Relaxed structures from a DFT study of one Fe atom on free-standing monolayer 1H-WSe2 with two neighbouring empty Se columns

They can include metastable forms and reference structures, such as a clean host or a free molecule. Learned potentials proposed many of the starting structures, and made any amorphous part.

A slab (FeSe50W27, net moment 2 μB), relaxed in r2SCAN+rVV10:
78
Lattice="14.8463 8.5715 0 -14.8463 8.5715 0 0 0 17" pbc="T T F"
Se 12.576 7.312 6.785
Se 7.449 9.996 6.849
Se 10.831 10.028 6.844
Se 2.481 12.902 6.836
Se 0.763 4.119 6.889
Se -2.435 4.189 6.856
Se 4.065 4.206 6.88
Se -5.768 4.296 6.853
Se -10.871 7.137 6.875
Se -4.121 7.142 6.863
Se -0.831 7.111 6.869
Se 2.451 7.086 6.866
Se 5.776 7.115 6.863
Se -7.467 7.157 6.866
Se 9.133 7.169 6.855
Se -12.666 9.813 6.9
Se -9.163 9.987 6.88
Se -5.774 10.022 6.871
Se -2.448 10.042 6.868
Se 0.82 10.007 6.864
Se 4.125 9.983 6.854
Se -7.417 12.854 6.865
Se -4.037 12.933 6.881
Se 5.768 12.858 6.861
Se -0.723 12.996 6.871
W 13.974 8.53 8.422
W -2.303 2.26 8.505
W -7.429 5.241 8.52
W -4.108 5.214 8.517
W -0.834 5.172 8.527
W 2.427 5.165 8.534
W 5.753 5.2 8.521
W 9.109 5.268 8.516
W -9.15 8.083 8.529
W -5.786 8.1 8.523
W -2.469 8.108 8.524
W 0.817 8.079 8.523
W 4.113 8.068 8.518
W 7.453 8.092 8.513
W 10.835 8.135 8.493
W -10.859 10.868 8.538
W -7.454 10.948 8.525
W 5.785 10.94 8.516
W -4.097 10.998 8.525
W -0.796 11.02 8.524
W 2.478 10.959 8.512
W 9.109 10.96 8.509
W 4.106 13.813 8.529
W -2.356 13.963 8.519
W 0.932 13.961 8.527
W 0.552 2.208 8.55
W -12.606 7.892 8.573
Se 2.224 1.283 10.215
Se 0.753 4.149 10.197
Se -2.446 4.18 10.176
Se 4.078 4.216 10.179
Se -5.765 4.287 10.176
Se -10.839 7.136 10.203
Se -4.121 7.135 10.178
Se -0.833 7.114 10.18
Se 2.457 7.098 10.183
Se 5.782 7.121 10.17
Se -7.458 7.152 10.181
Se 9.147 7.177 10.163
Se 12.606 7.372 10.205
Se -9.147 9.988 10.178
Se -5.773 10.021 10.176
Se -2.45 10.04 10.181
Se 0.826 10.007 10.175
Se 4.125 9.984 10.175
Se 7.456 9.996 10.174
Se 10.831 10.023 10.162
Se 5.776 12.848 10.183
Se -7.411 12.861 10.175
Se -4.042 12.942 10.162
Se 2.464 12.88 10.187
Se -0.737 13.001 10.196
Fe 0.346 15.765 10.154

A slab (FeSe50W27, net moment 2 μB), relaxed in r2SCAN+rVV10:
78
Lattice="14.8463 8.5715 0 -14.8463 8.5715 0 0 0 17" pbc="T T F"
Se 2.221 1.282 6.785
Se 0.751 4.148 6.803
Se -2.448 4.179 6.824
Se 4.076 4.215 6.821
Se -5.767 4.286 6.824
Se -10.841 7.135 6.798
Se -4.123 7.134 6.822
Se -0.834 7.113 6.821
Se 2.454 7.097 6.817
Se 5.78 7.12 6.83
Se -7.46 7.151 6.819
Se 9.145 7.176 6.837
Se 12.604 7.37 6.794
Se -9.149 9.986 6.822
Se -5.774 10.02 6.824
Se -2.452 10.039 6.819
Se 0.825 10.006 6.826
Se 4.123 9.983 6.825
Se 7.454 9.996 6.826
Se 10.83 10.022 6.838
Se 5.774 12.847 6.817
Se -7.413 12.86 6.825
Se -4.044 12.941 6.838
Se 2.462 12.879 6.813
Se -0.739 12.999 6.804
Fe 0.345 15.762 6.846
W -12.609 7.891 8.427
W 0.55 2.207 8.45
W -2.304 2.259 8.495
W -7.431 5.24 8.48
W -4.11 5.213 8.484
W -0.836 5.171 8.473
W 2.425 5.164 8.466
W 5.751 5.199 8.479
W 9.107 5.267 8.484
W -9.152 8.082 8.471
W -5.787 8.099 8.478
W -2.471 8.107 8.477
W 0.815 8.078 8.477
W 4.112 8.067 8.482
W 7.451 8.091 8.487
W 10.833 8.134 8.507
W -10.861 10.867 8.462
W -7.456 10.946 8.476
W 5.783 10.939 8.485
W -4.099 10.997 8.475
W -0.798 11.019 8.476
W 2.476 10.958 8.488
W 9.108 10.959 8.491
W 4.104 13.812 8.471
W -2.358 13.961 8.481
W 0.93 13.96 8.474
W 13.972 8.528 8.577
Se 0.761 4.118 10.111
Se -2.438 4.188 10.144
Se 4.063 4.205 10.12
Se -5.77 4.295 10.147
Se -10.873 7.136 10.126
Se -4.123 7.141 10.137
Se -0.833 7.11 10.131
Se 2.45 7.085 10.134
Se 5.774 7.114 10.137
Se -7.469 7.156 10.134
Se 9.131 7.168 10.145
Se -12.668 9.812 10.1
Se -9.164 9.986 10.12
Se -5.775 10.021 10.129
Se -2.45 10.041 10.132
Se 0.818 10.006 10.136
Se 4.124 9.981 10.146
Se -7.419 12.853 10.135
Se -4.039 12.932 10.119
Se 5.766 12.857 10.139
Se -0.726 12.995 10.129
Se 12.575 7.311 10.215
Se 7.448 9.995 10.151
Se 10.83 10.027 10.156
Se 2.479 12.9 10.164

A slab (FeSe50W27, net moment 2 μB), relaxed in r2SCAN+rVV10:
78
Lattice="14.8463 8.5715 0 -14.8463 8.5715 0 0 0 17" pbc="T T F"
Se -2.434 4.271 6.836
Se -2.465 10.026 6.85
Se -0.746 12.939 6.845
Se -2.227 15.808 6.785
Se 2.165 1.27 6.9
Se 0.744 4.162 6.875
Se 4.067 4.216 6.881
Se -5.771 4.279 6.865
Se 7.423 4.294 6.866
Se -0.827 7.139 6.862
Se 2.464 7.099 6.867
Se 5.792 7.134 6.872
Se -10.899 7.174 6.889
Se -7.485 7.153 6.867
Se -4.139 7.155 6.855
Se 9.181 7.182 6.882
Se -9.172 9.99 6.88
Se -5.798 10.018 6.864
Se 0.836 10.001 6.854
Se 4.124 10.005 6.864
Se 7.472 10.003 6.868
Se 10.893 10.02 6.871
Se -4.072 12.898 6.855
Se 2.409 12.94 6.857
Se 5.742 12.869 6.87
W -0.473 16.409 8.422
W 3.982 2.307 8.538
W -2.291 2.4 8.526
W -7.442 5.241 8.524
W -4.117 5.24 8.512
W -0.832 5.223 8.53
W 2.424 5.178 8.53
W 5.753 5.215 8.525
W -9.161 8.092 8.535
W -5.804 8.101 8.519
W -2.48 8.113 8.516
W 0.824 8.09 8.521
W 4.121 8.084 8.523
W 7.475 8.097 8.525
W 10.913 8.123 8.519
W 9.145 10.945 8.524
W -7.467 10.955 8.522
W -4.113 10.981 8.514
W -0.801 10.982 8.51
W 2.461 10.98 8.517
W 5.786 10.952 8.524
W -5.731 13.828 8.517
W 4.061 13.836 8.528
W -2.384 13.888 8.493
W 0.805 14.02 8.506
W 0.53 2.281 8.574
W -12.659 7.947 8.55
Fe -1.022 0.99 10.153
Se 2.222 1.286 10.215
Se 0.759 4.189 10.203
Se 4.075 4.229 10.178
Se -5.767 4.285 10.175
Se -2.461 4.267 10.187
Se 7.432 4.296 10.176
Se 2.464 7.109 10.182
Se 5.792 7.135 10.177
Se -10.878 7.151 10.198
Se -7.472 7.151 10.184
Se -4.138 7.153 10.176
Se -0.833 7.151 10.184
Se 9.187 7.173 10.162
Se -9.156 9.997 10.18
Se -5.789 10.019 10.171
Se -2.462 10.031 10.175
Se 0.83 10.008 10.177
Se 4.119 10.008 10.178
Se 7.47 10.002 10.182
Se 10.89 10.006 10.196
Se -4.058 12.906 10.163
Se -0.751 12.941 10.162
Se 2.396 12.936 10.177
Se 5.744 12.866 10.18
Se -2.16 15.804 10.205
